Relaxed structures: InAs/In0.25Al0.75As0.6875Sb0.3125 on InP(001)

Each layer is strained to the substrate's lattice, and an alloy is one quasirandom cell.

A superlattice of the two layers (Al19As42In29Sb6), relaxed in r2SCAN:
96
Lattice="8.3226 0 0 0 8.3226 0 0 0 36.7615" pbc="T T T"
In 4.192 0.009 0.732
In 4.169 4.162 0.741
In 8.312 4.175 0.683
In 8.285 8.317 0.716
As 2.072 0 2.278
As 6.244 0.002 2.343
As 2.063 4.167 2.291
As 6.257 4.166 2.311
In 2.071 2.079 3.879
In 6.247 2.093 3.909
In 2.075 6.249 3.884
In 6.244 6.235 3.912
As 0.006 2.084 5.492
As 4.151 2.085 5.479
As 0.005 6.242 5.492
As 4.152 6.24 5.484
In 4.158 0.003 7.072
In 8.321 0.001 7.078
In 0 4.163 7.083
In 4.156 4.161 7.078
As 2.079 0.001 8.665
As 6.239 0.001 8.666
As 2.079 4.161 8.671
As 6.238 4.161 8.672
In 2.075 2.079 10.256
In 6.242 2.077 10.264
In 2.076 6.243 10.255
In 6.241 6.246 10.263
As 4.153 2.072 11.845
As 4.153 6.249 11.845
As 0.003 2.08 11.857
As 0.003 6.241 11.854
In 4.138 -0.001 13.448
In 4.155 4.16 13.419
In 0.016 8.32 13.448
In 0.001 4.161 13.451
As 2.096 4.16 15.033
As 6.222 4.161 15.012
As 6.239 8.319 15.004
As 2.077 8.32 15.077
In 6.224 2.071 16.586
In 6.219 6.248 16.591
In 2.095 2.1 16.651
In 2.1 6.218 16.654
As 8.287 2.161 18.188
As 8.289 6.154 18.187
As 4.193 2.059 18.256
As 4.192 6.257 18.263
Al 4.265 4.156 19.582
Al 8.203 4.158 19.612
Al 4.185 8.321 19.655
In 8.3 8.319 19.685
As 2.197 0.001 21.111
Sb 2.09 4.155 21.067
As 6.216 4.159 21.111
As 6.124 8.317 21.183
Al 6.19 2.083 22.531
Al 6.194 6.232 22.54
Al 2.118 6.341 22.546
Al 2.126 1.976 22.559
As 0.003 2.035 23.813
As 0.013 6.275 23.828
As 4.151 2.051 24.004
As 4.133 6.26 23.986
Al 4.06 4.162 25.329
In 0.123 4.143 25.368
Al 4.146 8.308 25.431
In 0.015 0.006 25.473
Sb 6.142 4.223 26.891
As 6.12 8.264 26.882
As 2.209 0.019 26.988
As 2.23 4.132 26.969
Al 2.156 6.229 28.326
Al 2.242 2.083 28.428
Al 6.184 6.365 28.39
In 6.109 1.981 28.508
Sb 0.01 6.2 29.873
Sb 0.106 2.129 29.974
As 4.055 2.04 30.134
Sb 4.157 6.282 30.051
Al 4.238 4.076 31.518
Al 8.214 4.187 31.565
Al 4.126 0.081 31.652
In 0.041 8.298 31.686
As 6.215 4.148 33.026
Sb 2.08 4.173 33.048
As 6.137 0.019 33.107
As 2.193 0.011 33.192
Al 6.201 6.239 34.447
Al 6.228 2.092 34.474
Al 2.086 2.023 34.585
Al 2.112 6.32 34.584
As 8.285 6.263 35.829
As 4.186 2.092 35.893
As 8.29 2.069 35.864
As 4.193 6.241 35.904
